Relaxed structures from a DFT study of interstitial F at the coincidence interface of NiAl(110) with Ta-terminated WC-type TaN(0001)

They can include metastable forms and reference structures, such as a clean host or a free molecule. Learned potentials proposed many of the starting structures, and made any amorphous part.

A periodic cell (Al78FN60Ni78Ta80), relaxed in r2SCAN with the first 66 atoms held:
297
Lattice="-8.5906 8.0993 0 -5.7271 -12.149 0 -0.0582 0.4346 23.472" pbc="T T T"
Ni -6.718 -8.091 0.208
Ni -8.602 -3.862 0.227
Ni -9.191 -7.837 0.317
Ni -6.102 -4.305 0.259
Ni -3.56 -4.176 0.258
Ni -12.082 -3.805 0.308
Ni -11.728 -0.152 0.332
Ni -0.564 -0.095 0.284
Ni -8.913 0.208 0.302
Ni -9.167 4.173 0.252
Ni -5.968 4.305 0.345
Al -4.942 -9.923 0.364
Al -4.818 -6.424 0.356
Al -10.448 -5.653 0.384
Al -2.179 -2.166 0.442
Al -10.343 -2.115 0.378
Al -7.555 -1.764 0.414
Al -1.997 1.885 0.4
Al -10.459 2.085 0.374
Al -7.443 2.376 0.408
Al -7.668 6.096 0.378
Al -4.993 -2.033 0.492
Ni -3.462 -0.178 0.512
Ni -6.156 0.343 0.475
Al -4.598 2.141 0.517
Al -7.687 -6.005 0.758
N -4.347 -6.405 20.047
N -5.057 -9.253 20.054
N -7.192 -7.238 20.104
N -9.377 -5.212 20.108
N -6.496 -4.389 20.088
N -3.619 -3.574 20.053
N -11.529 -3.186 20.069
N -8.662 -2.391 20.101
N -5.774 -1.571 20.094
N -2.891 -0.736 20.09
N -10.801 -0.348 20.075
N -7.946 0.446 20.101
N -5.075 1.257 20.11
N -2.199 2.089 20.079
N -10.095 2.502 20.054
N -7.24 3.281 20.074
N -4.354 4.089 20.077
N -9.35 5.323 20.077
N -6.504 6.116 20.08
N -8.64 8.171 20.066
Ta -6.258 -10.439 21.516
Ta -8.389 -8.433 21.543
Ta -5.473 -7.631 21.539
Ta -10.57 -6.49 21.504
Ta -4.807 -4.744 21.475
Ta -12.706 -4.4 21.525
Ta -6.971 -2.798 21.55
Ta -4.045 -1.955 21.532
Ta -12.017 -1.556 21.528
Ta -1.183 -1.141 21.531
Ta -9.159 -0.771 21.541
Ta -11.3 1.288 21.519
Ta -8.502 2.066 21.524
Ta -5.632 2.887 21.543
Ta -10.563 4.123 21.522
Ta -7.689 4.861 21.549
Ta -7.681 -5.612 21.599
Ta -9.924 -3.611 21.555
Ta -6.274 0.002 21.598
Ta -3.388 0.92 21.597
Ni -3.392 -6.081 2.35
Ni -11.939 -1.953 2.339
Ni -6.317 -10.085 2.399
Al -4.831 -8.096 2.386
Ni -11.902 -5.917 2.374
Al -13.421 -3.966 2.356
Al -4.816 -4.025 2.418
Al -1.977 -4.021 2.377
Al -10.461 -3.902 2.405
Ni -8.974 -1.903 2.427
Al -1.965 0.01 2.424
Al -10.445 0.078 2.371
Al -7.612 0.155 2.444
Ni -9.028 2.143 2.374
Al -7.616 4.198 2.374
Al -4.769 4.181 2.443
Ni -9.132 6.134 2.382
Al -7.715 -8.043 2.466
Ni -6.173 -6.045 2.541
Al -7.595 -3.942 2.467
Ni -3.464 -1.986 2.512
Ni -6.23 -1.905 2.541
Al -4.808 0.092 2.512
Ni -3.348 2.079 2.514
Ni -6.157 2.163 2.482
Ni -9.147 -5.96 2.574
Al -4.811 -10.009 4.38
Ni -6.252 -7.98 4.441
Ni -11.965 -3.901 4.384
Ni -3.374 -3.922 4.435
Al -10.501 -1.906 4.405
Ni -11.933 0.098 4.375
Ni -9.059 0.122 4.441
Ni -0.516 0.095 4.413
Al -10.509 2.138 4.396
Ni -9.077 4.17 4.377
Ni -6.209 4.153 4.432
Al -7.647 6.193 4.405
Al -7.68 -10.019 4.463
Ni -9.133 -7.97 4.498
Al -7.68 -5.957 4.515
Al -4.765 -5.973 4.469
Al -10.563 -5.935 4.515
Ni -6.23 -3.972 4.497
Ni -9.082 -3.936 4.479
Al -7.651 -1.913 4.515
Al -4.825 -1.918 4.539
Al -1.93 -1.93 4.452
Ni -6.231 0.13 4.524
Ni -3.378 0.087 4.507
Al -4.795 2.138 4.515
Al -7.648 2.156 4.461
Ni -6.264 -9.939 6.395
Al -4.798 -7.934 6.409
Al -13.416 -3.889 6.401
Ni -11.97 -1.87 6.392
Al -10.511 0.145 6.409
Al -10.492 4.19 6.431
Al -7.621 4.18 6.434
Al -7.711 -7.934 6.475
Ni -11.991 -5.894 6.519
Ni -6.25 -5.93 6.508
Ni -3.347 -5.914 6.453
Al -10.555 -3.903 6.472
Al -7.679 -3.904 6.548
Al -4.825 -3.897 6.477
Ni -9.103 -1.895 6.489
Ni -3.342 -1.895 6.501
Al -7.664 0.133 6.522
Al -1.928 0.143 6.464
Ni -6.219 2.134 6.535
Ni -9.082 2.171 6.462
Ni -3.374 2.17 6.499
Al -4.826 4.198 6.536
Ni -9.051 6.208 6.453
Ni -9.14 -5.914 6.574
Ni -6.255 -1.876 6.578
Al -4.789 0.129 6.551
Al -4.908 -9.907 8.357
Ni -6.286 -7.842 8.409
Ni -12.09 -3.862 8.432
Ni -3.388 -3.855 8.393
Al -10.545 -1.902 8.449
Ni -11.932 0.148 8.37
Ni -0.505 0.194 8.433
Ni -8.994 4.18 8.395
Al -7.662 -9.894 8.51
Al -4.781 -5.839 8.473
Al -1.858 -1.835 8.488
Ni -9.143 0.124 8.489
Ni -3.269 0.181 8.535
Al -7.686 2.108 8.546
Al -10.544 2.173 8.465
Ni -9.101 -7.892 8.57
Al -10.62 -5.924 8.593
Al -7.682 -5.824 8.576
Ni -9.189 -3.903 8.571
Ni -6.202 -3.827 8.61
Al -7.717 -1.885 8.586
Al -4.747 -1.822 8.553
Ni -6.234 0.127 8.6
Al -4.754 2.16 8.572
Ni -6.254 4.136 8.575
Al -7.674 6.215 8.554
Ni -12.115 -1.835 10.204
Al -10.494 4.257 10.194
Al -4.753 -7.791 10.254
Ni -6.241 -9.606 10.53
Al -7.587 -7.579 10.549
Al -10.889 -3.894 10.538
Al -13.57 -3.783 10.499
Al -10.56 0.014 10.461
Al -1.839 0.356 10.544
Ni -5.94 -5.727 10.648
Ni -3.418 -5.693 10.589
Al -7.735 -3.982 10.588
Al -4.702 -3.556 10.57
Ni -6.393 -1.745 10.641
Al -4.662 -0.03 10.574
Al -7.811 0.266 10.577
Ni -6.039 1.943 10.612
Al -7.667 3.816 10.578
Al -4.789 4.193 10.589
Ni -9.392 -5.757 10.729
Ni -9.185 -2.027 10.65
Ni -2.878 -1.737 10.749
Ni -9.549 2.16 10.714
Ni -3.251 2.302 10.652
Ni -8.92 5.99 10.719
Ni -6.405 6.099 10.716
F -12.519 0.057 12.356
Ta -11.813 -1.835 12.756
Ta -10.515 4.138 12.822
Ta -6.273 -10.527 12.85
Ta -8.522 -8.496 12.915
Ta -5.86 -7.657 12.86
Ta -10.55 -6.43 12.935
Ta -7.704 -5.657 12.884
Ta -4.816 -4.882 12.913
Ta -12.64 -4.466 12.916
Ta -9.712 -3.639 12.923
Ta -6.941 -2.783 12.9
Ta -4.185 -1.997 12.88
Ta -1.25 -1.174 12.894
Ta -9.087 -0.725 12.892
Ta -6.264 0.055 12.901
Ta -3.421 0.832 12.891
Ta -11.046 1.401 12.879
Ta -8.263 2.098 12.877
Ta -5.545 2.892 12.917
Ta -7.655 4.963 12.968
N -5.099 -9.304 14.3
N -4.344 -6.417 14.339
N -6.489 -4.424 14.347
N -3.636 -3.592 14.32
N -2.924 -0.776 14.344
N -10.749 -0.363 14.312
N -2.22 2.049 14.344
N -10.016 2.496 14.336
N -8.633 8.129 14.345
N -7.253 -7.257 14.376
N -9.342 -5.238 14.393
N -11.456 -3.216 14.354
N -8.61 -2.377 14.363
N -5.786 -1.575 14.37
N -7.896 0.457 14.368
N -5.059 1.258 14.365
N -7.186 3.308 14.396
N -4.36 4.101 14.403
N -9.342 5.331 14.357
N -6.467 6.117 14.408
Ta -5.536 -7.656 15.742
Ta -11.979 -1.57 15.721
Ta -11.263 1.261 15.743
Ta -10.545 4.106 15.748
Ta -6.253 -10.486 15.751
Ta -8.411 -8.467 15.79
Ta -10.543 -6.431 15.809
Ta -7.685 -5.625 15.787
Ta -4.819 -4.814 15.763
Ta -12.692 -4.404 15.78
Ta -9.82 -3.596 15.787
Ta -6.965 -2.79 15.783
Ta -4.107 -1.978 15.769
Ta -1.246 -1.163 15.771
Ta -9.111 -0.758 15.771
Ta -6.251 0.048 15.788
Ta -3.393 0.852 15.779
Ta -8.391 2.081 15.78
Ta -5.537 2.881 15.799
Ta -7.685 4.912 15.801
N -5.056 -9.264 17.185
N -7.209 -7.241 17.221
N -4.344 -6.436 17.19
N -9.349 -5.216 17.236
N -6.498 -4.409 17.222
N -3.624 -3.59 17.201
N -11.502 -3.184 17.207
N -8.639 -2.379 17.226
N -5.777 -1.571 17.227
N -2.914 -0.757 17.22
N -10.791 -0.357 17.193
N -7.924 0.452 17.224
N -5.061 1.258 17.236
N -2.199 2.071 17.218
N -10.073 2.485 17.198
N -7.209 3.286 17.233
N -4.347 4.09 17.238
N -9.361 5.318 17.214
N -6.493 6.127 17.232
N -8.638 8.153 17.208
Ta -6.255 -10.469 18.642
Ta -5.539 -7.635 18.64
Ta -4.825 -4.801 18.635
Ta -11.985 -1.563 18.636
Ta -11.27 1.272 18.634
Ta -10.552 4.111 18.639
Ta -8.403 -8.452 18.667
Ta -10.553 -6.431 18.668
Ta -7.688 -5.618 18.685
Ta -12.701 -4.4 18.653
Ta -9.839 -3.594 18.669
Ta -6.977 -2.782 18.67
Ta -4.106 -1.962 18.658
Ta -1.243 -1.153 18.656
Ta -9.125 -0.762 18.661
Ta -6.258 0.047 18.682
Ta -3.393 0.865 18.676
Ta -8.412 2.072 18.658
Ta -5.545 2.876 18.675
Ta -7.693 4.912 18.665

A periodic cell (Al78FN60Ni78Ta80), relaxed in r2SCAN with the first 66 atoms held:
297
Lattice="-8.5906 8.0993 0 -5.7271 -12.149 0 -0.0582 0.4346 23.472" pbc="T T T"
Ni -6.718 -8.091 0.208
Ni -8.602 -3.862 0.227
Ni -9.191 -7.837 0.317
Ni -6.102 -4.305 0.259
Ni -3.56 -4.176 0.258
Ni -12.082 -3.805 0.308
Ni -11.728 -0.152 0.332
Ni -0.564 -0.095 0.284
Ni -8.913 0.208 0.302
Ni -9.167 4.173 0.252
Ni -5.968 4.305 0.345
Al -4.942 -9.923 0.364
Al -4.818 -6.424 0.356
Al -10.448 -5.653 0.384
Al -2.179 -2.166 0.442
Al -10.343 -2.115 0.378
Al -7.555 -1.764 0.414
Al -1.997 1.885 0.4
Al -10.459 2.085 0.374
Al -7.443 2.376 0.408
Al -7.668 6.096 0.378
Al -4.993 -2.033 0.492
Ni -3.462 -0.178 0.512
Ni -6.156 0.343 0.475
Al -4.598 2.141 0.517
Al -7.687 -6.005 0.758
N -4.347 -6.405 20.047
N -5.057 -9.253 20.054
N -7.192 -7.238 20.104
N -9.377 -5.212 20.108
N -6.496 -4.389 20.088
N -3.619 -3.574 20.053
N -11.529 -3.186 20.069
N -8.662 -2.391 20.101
N -5.774 -1.571 20.094
N -2.891 -0.736 20.09
N -10.801 -0.348 20.075
N -7.946 0.446 20.101
N -5.075 1.257 20.11
N -2.199 2.089 20.079
N -10.095 2.502 20.054
N -7.24 3.281 20.074
N -4.354 4.089 20.077
N -9.35 5.323 20.077
N -6.504 6.116 20.08
N -8.64 8.171 20.066
Ta -6.258 -10.439 21.516
Ta -8.389 -8.433 21.543
Ta -5.473 -7.631 21.539
Ta -10.57 -6.49 21.504
Ta -4.807 -4.744 21.475
Ta -12.706 -4.4 21.525
Ta -6.971 -2.798 21.55
Ta -4.045 -1.955 21.532
Ta -12.017 -1.556 21.528
Ta -1.183 -1.141 21.531
Ta -9.159 -0.771 21.541
Ta -11.3 1.288 21.519
Ta -8.502 2.066 21.524
Ta -5.632 2.887 21.543
Ta -10.563 4.123 21.522
Ta -7.689 4.861 21.549
Ta -7.681 -5.612 21.599
Ta -9.924 -3.611 21.555
Ta -6.274 0.002 21.598
Ta -3.388 0.92 21.597
Ni -3.374 -6.095 2.345
Ni -11.927 -1.962 2.337
Ni -6.305 -10.098 2.397
Al -4.816 -8.107 2.389
Ni -11.888 -5.928 2.377
Al -13.409 -3.978 2.354
Al -4.799 -4.042 2.406
Al -1.964 -4.032 2.373
Al -10.447 -3.913 2.398
Ni -8.961 -1.92 2.424
Al -1.957 -0.001 2.418
Al -10.43 0.063 2.371
Al -7.604 0.143 2.448
Ni -9.017 2.132 2.374
Al -7.606 4.189 2.376
Al -4.757 4.167 2.45
Ni -9.122 6.125 2.379
Al -7.703 -8.055 2.468
Ni -6.16 -6.06 2.535
Al -7.579 -3.955 2.46
Ni -3.456 -1.996 2.503
Ni -6.219 -1.917 2.534
Al -4.805 0.083 2.509
Ni -3.34 2.067 2.511
Ni -6.151 2.154 2.487
Ni -9.136 -5.975 2.576
Al -4.792 -10.039 4.376
Ni -6.231 -8.011 4.446
Ni -11.942 -3.927 4.382
Ni -3.356 -3.95 4.42
Al -1.92 -1.955 4.443
Al -10.477 -1.937 4.402
Ni -11.906 0.063 4.376
Ni -0.504 0.067 4.401
Al -10.491 2.108 4.397
Ni -9.066 4.146 4.376
Ni -6.194 4.13 4.44
Al -7.633 6.167 4.401
Al -7.666 -10.041 4.455
Ni -9.104 -7.989 4.513
Al -10.541 -5.964 4.518
Al -7.645 -5.988 4.511
Al -4.738 -6.01 4.459
Ni -9.057 -3.967 4.463
Ni -6.191 -3.999 4.468
Al -7.626 -1.937 4.505
Al -4.802 -1.94 4.526
Ni -9.042 0.089 4.458
Ni -6.212 0.11 4.529
Ni -3.366 0.065 4.491
Al -7.635 2.131 4.467
Al -4.775 2.12 4.519
Ni -6.253 -9.989 6.38
Al -4.764 -7.987 6.406
Al -13.397 -3.937 6.384
Ni -11.935 -1.931 6.385
Al -10.493 0.097 6.425
Al -1.922 0.105 6.439
Al -10.484 4.149 6.426
Al -7.605 4.142 6.435
Ni -9.044 6.168 6.442
Al -7.653 -7.966 6.508
Ni -6.187 -5.982 6.505
Ni -3.327 -5.965 6.453
Ni -11.972 -5.938 6.511
Al -10.522 -3.95 6.473
Al -7.604 -3.944 6.487
Al -4.786 -3.938 6.461
Ni -9.065 -1.938 6.48
Ni -3.329 -1.929 6.495
Al -7.643 0.103 6.531
Al -4.761 0.108 6.546
Ni -9.073 2.13 6.473
Ni -6.195 2.105 6.541
Ni -3.337 2.15 6.506
Al -4.792 4.163 6.542
Ni -9.083 -5.954 6.557
Ni -6.206 -1.897 6.556
Al -4.886 -9.966 8.309
Ni -12.106 -3.929 8.44
Ni -8.996 -3.918 8.446
Ni -3.379 -3.894 8.398
Al -10.496 -1.946 8.447
Ni -11.923 0.089 8.391
Ni -0.518 0.146 8.383
Ni -8.989 4.132 8.385
Al -7.615 -9.926 8.526
Ni -6.166 -7.884 8.482
Al -10.564 -6 8.545
Al -4.731 -5.907 8.492
Al -1.844 -1.883 8.481
Ni -9.132 0.088 8.514
Ni -3.239 0.151 8.523
Al -10.535 2.115 8.473
Al -7.673 2.07 8.546
Al -7.658 6.147 8.54
Ni -9.048 -7.94 8.591
Al -7.616 -5.896 8.567
Ni -6.153 -3.883 8.565
Al -7.628 -1.895 8.558
Al -4.719 -1.847 8.555
Ni -6.191 0.12 8.602
Al -4.713 2.133 8.579
Ni -6.237 4.081 8.579
Ni -12.17 -1.885 10.128
Al -10.566 -3.973 10.209
Al -10.47 4.191 10.191
Al -13.617 -3.94 10.438
Ni -6.121 -9.68 10.515
Al -4.575 -7.831 10.458
Al -10.565 -0.119 10.536
Al -1.852 0.315 10.542
Al -7.492 -7.658 10.567
Ni -5.941 -5.78 10.604
Ni -3.418 -5.693 10.601
Al -7.655 -4.022 10.564
Al -4.695 -3.588 10.567
Ni -8.981 -2.029 10.622
Al -4.63 -0.035 10.577
Al -7.799 0.247 10.584
Ni -6.022 1.929 10.61
Al -7.664 3.779 10.579
Al -4.773 4.166 10.592
Ni -2.884 -1.798 10.721
Ni -6.327 -1.744 10.65
Ni -9.577 2.06 10.738
Ni -3.194 2.293 10.67
Ni -8.932 5.92 10.699
Ni -6.374 6.14 10.699
Ni -9.32 -5.853 10.757
F -11.431 -3.233 11.771
Ta -6.293 -10.523 12.832
Ta -12.021 -1.47 12.85
Ta -10.558 4.107 12.824
Ta -8.492 -8.468 12.917
Ta -5.653 -7.642 12.89
Ta -10.558 -6.433 12.934
Ta -7.681 -5.673 12.885
Ta -4.848 -4.868 12.916
Ta -9.722 -3.601 12.925
Ta -6.964 -2.776 12.899
Ta -4.188 -1.992 12.873
Ta -1.255 -1.189 12.886
Ta -9.117 -0.721 12.89
Ta -6.274 0.063 12.899
Ta -3.427 0.85 12.9
Ta -11.26 1.293 12.867
Ta -8.328 2.086 12.878
Ta -5.563 2.901 12.915
Ta -12.709 -4.454 12.974
Ta -7.674 4.959 12.958
N -5.074 -9.268 14.317
N -4.36 -6.437 14.348
N -3.652 -3.594 14.32
N -11.495 -3.178 14.342
N -2.935 -0.772 14.338
N -10.811 -0.348 14.328
N -2.221 2.064 14.346
N -10.06 2.478 14.315
N -9.365 5.32 14.347
N -8.65 8.134 14.347
N -7.239 -7.249 14.37
N -9.341 -5.215 14.364
N -6.501 -4.416 14.355
N -8.637 -2.376 14.351
N -5.798 -1.571 14.359
N -7.919 0.46 14.366
N -5.07 1.267 14.362
N -7.209 3.305 14.385
N -4.364 4.109 14.391
N -6.494 6.126 14.398
Ta -10.559 4.102 15.742
Ta -6.263 -10.481 15.756
Ta -8.413 -8.457 15.787
Ta -5.548 -7.648 15.765
Ta -10.555 -6.422 15.801
Ta -7.693 -5.617 15.786
Ta -4.831 -4.809 15.767
Ta -12.704 -4.396 15.79
Ta -9.837 -3.587 15.784
Ta -6.978 -2.784 15.782
Ta -4.117 -1.974 15.766
Ta -11.99 -1.565 15.755
Ta -1.259 -1.164 15.77
Ta -9.127 -0.755 15.773
Ta -6.264 0.052 15.785
Ta -3.401 0.858 15.779
Ta -11.274 1.269 15.754
Ta -8.411 2.08 15.773
Ta -5.548 2.887 15.794
Ta -7.698 4.912 15.797
N -5.068 -9.262 17.201
N -7.217 -7.235 17.224
N -4.353 -6.429 17.2
N -9.358 -5.211 17.232
N -6.505 -4.404 17.221
N -3.633 -3.587 17.2
N -11.508 -3.181 17.213
N -8.647 -2.375 17.224
N -5.784 -1.567 17.223
N -2.922 -0.754 17.217
N -10.795 -0.351 17.205
N -7.933 0.454 17.221
N -5.068 1.262 17.231
N -2.204 2.074 17.216
N -10.082 2.486 17.198
N -7.218 3.287 17.228
N -4.353 4.095 17.231
N -9.37 5.319 17.21
N -6.5 6.127 17.23
N -8.65 8.157 17.21
Ta -6.26 -10.468 18.646
Ta -5.544 -7.632 18.649
Ta -4.83 -4.798 18.638
Ta -11.989 -1.561 18.646
Ta -11.274 1.275 18.64
Ta -10.556 4.113 18.638
Ta -8.408 -8.45 18.666
Ta -10.557 -6.43 18.666
Ta -7.693 -5.615 18.685
Ta -12.705 -4.4 18.656
Ta -9.842 -3.592 18.669
Ta -6.981 -2.779 18.669
Ta -4.111 -1.96 18.657
Ta -1.248 -1.152 18.656
Ta -9.128 -0.76 18.663
Ta -6.262 0.049 18.68
Ta -3.397 0.866 18.675
Ta -8.415 2.073 18.657
Ta -5.549 2.877 18.673
Ta -7.697 4.913 18.663

A periodic cell (Al78FN60Ni78Ta80), relaxed in r2SCAN with the first 66 atoms held:
297
Lattice="-8.5906 8.0993 0 -5.7271 -12.149 0 -0.0582 0.4346 23.472" pbc="T T T"
Ni -6.718 -8.091 0.208
Ni -8.602 -3.862 0.227
Ni -9.191 -7.837 0.317
Ni -6.102 -4.305 0.259
Ni -3.56 -4.176 0.258
Ni -12.082 -3.805 0.308
Ni -11.728 -0.152 0.332
Ni -0.564 -0.095 0.284
Ni -8.913 0.208 0.302
Ni -9.167 4.173 0.252
Ni -5.968 4.305 0.345
Al -4.942 -9.923 0.364
Al -4.818 -6.424 0.356
Al -10.448 -5.653 0.384
Al -2.179 -2.166 0.442
Al -10.343 -2.115 0.378
Al -7.555 -1.764 0.414
Al -1.997 1.885 0.4
Al -10.459 2.085 0.374
Al -7.443 2.376 0.408
Al -7.668 6.096 0.378
Al -4.993 -2.033 0.492
Ni -3.462 -0.178 0.512
Ni -6.156 0.343 0.475
Al -4.598 2.141 0.517
Al -7.687 -6.005 0.758
N -4.347 -6.405 20.047
N -5.057 -9.253 20.054
N -7.192 -7.238 20.104
N -9.377 -5.212 20.108
N -6.496 -4.389 20.088
N -3.619 -3.574 20.053
N -11.529 -3.186 20.069
N -8.662 -2.391 20.101
N -5.774 -1.571 20.094
N -2.891 -0.736 20.09
N -10.801 -0.348 20.075
N -7.946 0.446 20.101
N -5.075 1.257 20.11
N -2.199 2.089 20.079
N -10.095 2.502 20.054
N -7.24 3.281 20.074
N -4.354 4.089 20.077
N -9.35 5.323 20.077
N -6.504 6.116 20.08
N -8.64 8.171 20.066
Ta -6.258 -10.439 21.516
Ta -8.389 -8.433 21.543
Ta -5.473 -7.631 21.539
Ta -10.57 -6.49 21.504
Ta -4.807 -4.744 21.475
Ta -12.706 -4.4 21.525
Ta -6.971 -2.798 21.55
Ta -4.045 -1.955 21.532
Ta -12.017 -1.556 21.528
Ta -1.183 -1.141 21.531
Ta -9.159 -0.771 21.541
Ta -11.3 1.288 21.519
Ta -8.502 2.066 21.524
Ta -5.632 2.887 21.543
Ta -10.563 4.123 21.522
Ta -7.689 4.861 21.549
Ta -7.681 -5.612 21.599
Ta -9.924 -3.611 21.555
Ta -6.274 0.002 21.598
Ta -3.388 0.92 21.597
Ni -3.381 -6.094 2.346
Ni -11.925 -1.965 2.338
Ni -6.298 -10.105 2.404
Al -4.813 -8.11 2.391
Ni -11.881 -5.931 2.373
Al -13.405 -3.983 2.355
Al -4.815 -4.04 2.402
Al -1.971 -4.032 2.365
Al -10.441 -3.914 2.399
Ni -8.965 -1.913 2.427
Al -1.955 -0.003 2.421
Al -10.435 0.065 2.373
Al -7.606 0.147 2.448
Ni -9.019 2.135 2.372
Al -7.599 4.189 2.368
Al -4.747 4.164 2.446
Ni -9.121 6.12 2.373
Al -7.693 -8.061 2.468
Ni -6.163 -6.064 2.532
Al -7.582 -3.953 2.462
Ni -3.465 -1.999 2.501
Ni -6.227 -1.91 2.536
Al -4.803 0.085 2.513
Ni -3.332 2.064 2.519
Ni -6.146 2.155 2.486
Ni -9.127 -5.977 2.576
Ni -11.932 -3.939 4.377
Ni -3.383 -3.947 4.398
Al -1.926 -1.953 4.426
Al -13.37 -1.946 4.385
Al -10.48 -1.937 4.408
Ni -11.91 0.068 4.388
Ni -0.492 0.058 4.408
Al -10.5 2.109 4.385
Ni -9.063 4.145 4.352
Ni -6.184 4.128 4.427
Al -7.625 6.163 4.393
Al -7.641 -10.049 4.474
Ni -9.085 -8.003 4.505
Ni -6.217 -8.02 4.451
Al -10.527 -5.971 4.51
Al -7.639 -5.992 4.515
Al -4.752 -6.009 4.459
Ni -9.05 -3.97 4.469
Ni -6.211 -3.992 4.485
Al -7.64 -1.935 4.512
Al -4.816 -1.934 4.526
Ni -9.048 0.099 4.458
Ni -6.221 0.112 4.532
Ni -3.361 0.068 4.502
Al -7.634 2.132 4.46
Al -4.768 2.115 4.52
Ni -6.195 -9.998 6.423
Al -4.75 -7.992 6.428
Ni -3.34 -5.951 6.431
Al -13.375 -3.944 6.392
Al -1.931 -3.946 6.358
Ni -11.927 -1.929 6.404
Al -10.496 0.101 6.436
Ni -9.083 2.133 6.445
Al -7.599 4.141 6.409
Ni -9.056 6.168 6.415
Al -7.627 -7.981 6.501
Ni -11.946 -5.955 6.497
Ni -6.193 -5.978 6.518
Al -10.507 -3.957 6.46
Al -7.64 -3.947 6.537
Al -4.805 -3.934 6.463
Ni -9.081 -1.934 6.494
Ni -3.334 -1.916 6.479
Al -7.654 0.102 6.543
Al -4.769 0.106 6.548
Al -1.908 0.108 6.452
Ni -6.199 2.101 6.538
Ni -3.321 2.141 6.506
Al -4.771 4.153 6.52
Ni -9.069 -5.97 6.56
Ni -6.239 -1.907 6.555
Ni -9.096 4.146 8.257
Ni -12.019 -3.953 8.411
Ni -3.364 -3.905 8.371
Al -13.379 -1.887 8.42
Ni -11.908 0.079 8.428
Ni -0.481 0.143 8.395
Al -7.576 -9.946 8.512
Ni -6.137 -7.909 8.48
Al -4.733 -5.913 8.5
Ni -9.119 -3.957 8.544
Al -10.516 -1.965 8.478
Al -4.737 -1.879 8.509
Al -1.863 -1.868 8.473
Ni -9.145 0.088 8.541
Ni -3.256 0.149 8.537
Al -10.544 2.113 8.456
Al -7.66 2.066 8.534
Ni -6.195 4.099 8.529
Al -7.661 6.172 8.474
Ni -9.002 -7.951 8.556
Al -10.548 -6.001 8.553
Al -7.612 -5.896 8.576
Ni -6.163 -3.879 8.59
Al -7.687 -1.918 8.578
Ni -6.187 0.088 8.609
Al -4.7 2.136 8.556
Al -7.815 4.054 10.208
Al -10.487 4.2 10.186
Al -13.533 -3.909 10.419
Ni -11.993 -2.084 10.383
Ni -6.109 -9.698 10.513
Al -4.568 -7.884 10.466
Al -10.761 -4.094 10.469
Al -10.565 -0.067 10.544
Al -1.799 0.288 10.538
Al -7.459 -7.682 10.562
Ni -5.954 -5.774 10.606
Ni -3.437 -5.716 10.613
Al -7.685 -4.005 10.578
Al -4.693 -3.571 10.572
Al -4.598 -0.239 10.593
Al -7.782 0.285 10.591
Ni -3.105 2.289 10.65
Al -4.687 4.146 10.56
Ni -9.232 -5.881 10.701
Ni -9.16 -2.074 10.658
Ni -6.423 -1.777 10.651
Ni -5.699 1.731 10.683
Ni -9.568 2.09 10.715
Ni -8.954 6.04 10.692
Ni -6.397 6.045 10.666
Ni -2.841 -1.819 10.769
F -7.212 3.334 11.777
Ta -6.29 -10.522 12.84
Ta -11.99 -1.517 12.809
Ta -10.576 4.106 12.82
Ta -8.475 -8.465 12.919
Ta -5.639 -7.65 12.892
Ta -10.548 -6.411 12.894
Ta -7.685 -5.669 12.883
Ta -4.853 -4.87 12.918
Ta -12.641 -4.397 12.882
Ta -9.776 -3.575 12.894
Ta -6.978 -2.787 12.912
Ta -4.196 -2.005 12.892
Ta -1.261 -1.172 12.903
Ta -9.118 -0.735 12.91
Ta -6.277 0.048 12.907
Ta -3.434 0.852 12.877
Ta -11.262 1.276 12.876
Ta -8.417 2.025 12.957
Ta -5.505 2.891 12.975
Ta -7.691 5.023 12.954
N -5.079 -9.275 14.319
N -4.36 -6.444 14.348
N -3.655 -3.597 14.33
N -11.487 -3.172 14.33
N -2.938 -0.769 14.338
N -10.799 -0.353 14.34
N -2.219 2.063 14.341
N -10.067 2.468 14.331
N -9.358 5.335 14.343
N -8.644 8.152 14.338
N -7.237 -7.251 14.367
N -9.35 -5.212 14.35
N -6.507 -4.418 14.357
N -8.642 -2.368 14.364
N -5.8 -1.572 14.372
N -7.93 0.452 14.385
N -5.063 1.266 14.367
N -7.214 3.305 14.376
N -4.355 4.107 14.387
N -6.497 6.141 14.363
Ta -11.99 -1.566 15.745
Ta -10.558 4.104 15.746
Ta -6.261 -10.479 15.755
Ta -8.412 -8.457 15.787
Ta -5.549 -7.65 15.764
Ta -10.556 -6.421 15.786
Ta -7.698 -5.619 15.782
Ta -4.833 -4.811 15.77
Ta -12.703 -4.389 15.765
Ta -9.841 -3.587 15.773
Ta -6.98 -2.785 15.787
Ta -4.117 -1.974 15.773
Ta -1.255 -1.157 15.769
Ta -9.129 -0.757 15.785
Ta -6.264 0.053 15.794
Ta -3.399 0.859 15.778
Ta -11.277 1.265 15.762
Ta -8.411 2.082 15.793
Ta -5.547 2.889 15.805
Ta -7.697 4.919 15.79
N -5.067 -9.262 17.199
N -7.218 -7.235 17.223
N -4.354 -6.43 17.202
N -9.361 -5.211 17.224
N -6.507 -4.405 17.222
N -3.632 -3.588 17.201
N -11.51 -3.183 17.207
N -8.649 -2.378 17.226
N -5.785 -1.567 17.227
N -2.921 -0.753 17.217
N -10.799 -0.353 17.207
N -7.931 0.453 17.232
N -5.066 1.262 17.235
N -2.205 2.075 17.217
N -10.085 2.488 17.205
N -7.218 3.292 17.228
N -4.353 4.1 17.231
N -9.368 5.321 17.209
N -6.499 6.132 17.218
N -8.645 8.157 17.204
Ta -6.259 -10.468 18.645
Ta -5.545 -7.632 18.649
Ta -4.831 -4.798 18.639
Ta -12.705 -4.399 18.649
Ta -11.99 -1.562 18.644
Ta -11.275 1.274 18.643
Ta -10.556 4.114 18.64
Ta -8.408 -8.449 18.666
Ta -10.558 -6.428 18.661
Ta -7.694 -5.615 18.683
Ta -9.844 -3.593 18.666
Ta -6.982 -2.78 18.671
Ta -4.11 -1.96 18.659
Ta -1.247 -1.151 18.655
Ta -9.129 -0.761 18.666
Ta -6.261 0.049 18.684
Ta -3.396 0.867 18.676
Ta -8.415 2.074 18.662
Ta -5.548 2.879 18.675
Ta -7.696 4.915 18.661
